Relaxed structures: Ge2Bi2S5

In Ge2Bi2S5, every Bi atom was replaced by As or Y. Each began in the structure of Ge2Bi2S5, and the atoms and the lattice relaxed within its symmetry.

Ge2Bi2S5 (P-3m1), relaxed in BEEF-vdW (VASP):
{"group": "P-3m1", "cell": {"a": 3.999, "c": 16.34}, "sites": [["Bi", "2c", 0, 0, 0.3086], ["Ge", "2d", "1/3", "2/3", 0.0956], ["S", "1a", 0, 0, 0], ["S", "2d", "1/3", "2/3", 0.3988], ["S", "2d", "1/3", "2/3", 0.8105]]}

Ge2As2S5 (P-3m1), unstable to distortion according to a learned potential, relaxed in rVV10 (our DFT code):
{"group": "P-3m1", "cell": {"a": 3.775, "c": 15.356}, "sites": [["As", "2c", 0, 0, 0.3245], ["Ge", "2d", "1/3", "2/3", 0.1073], ["S", "1a", 0, 0, 0], ["S", "2d", "1/3", "2/3", 0.4098], ["S", "2d", "1/3", "2/3", 0.7888]]}

Ge2As2S5 (P-3m1), unstable to distortion according to a learned potential, relaxed in LDA (GPAW):
{"group": "P-3m1", "cell": {"a": 3.64, "c": 14.783}, "sites": [["As", "2c", 0, 0, 0.3231], ["Ge", "2d", "1/3", "2/3", 0.1071], ["S", "1a", 0, 0, 0], ["S", "2d", "1/3", "2/3", 0.4113], ["S", "2d", "1/3", "2/3", 0.7892]]}

Ge2Y2S5 (P-3m1), relaxed in rVV10 (our DFT code):
{"group": "P-3m1", "cell": {"a": 3.985, "c": 15.487}, "sites": [["Ge", "2d", "1/3", "2/3", 0.1004], ["S", "1a", 0, 0, 0], ["S", "2d", "1/3", "2/3", 0.4026], ["S", "2d", "1/3", "2/3", 0.7965], ["Y", "2c", 0, 0, 0.3209]]}

Ge2Y2S5 (P-3m1), relaxed in LDA (GPAW):
{"group": "P-3m1", "cell": {"a": 3.858, "c": 15.014}, "sites": [["Ge", "2d", "1/3", "2/3", 0.0985], ["S", "1a", 0, 0, 0], ["S", "2d", "1/3", "2/3", 0.4031], ["S", "2d", "1/3", "2/3", 0.8001], ["Y", "2c", 0, 0, 0.3182]]}

Ge2Y2S5 (P-3m1), relaxed in BEEF-vdW (VASP):
{"group": "P-3m1", "cell": {"a": 3.985, "c": 15.884}, "sites": [["Ge", "2d", "1/3", "2/3", 0.0978], ["S", "1a", 0, 0, 0], ["S", "2d", "1/3", "2/3", 0.3913], ["S", "2d", "1/3", "2/3", 0.8019], ["Y", "2c", 0, 0, 0.3126]]}

Ge2Y2S5 (P-3m1), held on the lattice of Ge2Bi2S5, relaxed in r2SCAN+rVV10 (our DFT code):
{"group": "P-3m1", "cell": {"a": 3.924, "c": 15.664}, "sites": [["Ge", "2d", "1/3", "2/3", 0.0969], ["S", "1a", 0, 0, 0], ["S", "2d", "1/3", "2/3", 0.3949], ["S", "2d", "1/3", "2/3", 0.8033], ["Y", "2c", 0, 0, 0.3133]]}

Ge2Y2S5 (P-3m1), held on the lattice of Ge2Bi2S5, relaxed in rVV10 (our DFT code):
{"group": "P-3m1", "cell": {"a": 4.004, "c": 15.727}, "sites": [["Ge", "2d", "1/3", "2/3", 0.0994], ["S", "1a", 0, 0, 0], ["S", "2d", "1/3", "2/3", 0.3977], ["S", "2d", "1/3", "2/3", 0.7985], ["Y", "2c", 0, 0, 0.3176]]}

Ge2Y2S5 (P-3m1), held on the lattice of Ge2Bi2S5, relaxed in LDA (GPAW):
{"group": "P-3m1", "cell": {"a": 3.866, "c": 15.182}, "sites": [["Ge", "2d", "1/3", "2/3", 0.0978], ["S", "1a", 0, 0, 0], ["S", "2d", "1/3", "2/3", 0.3996], ["S", "2d", "1/3", "2/3", 0.8015], ["Y", "2c", 0, 0, 0.3158]]}
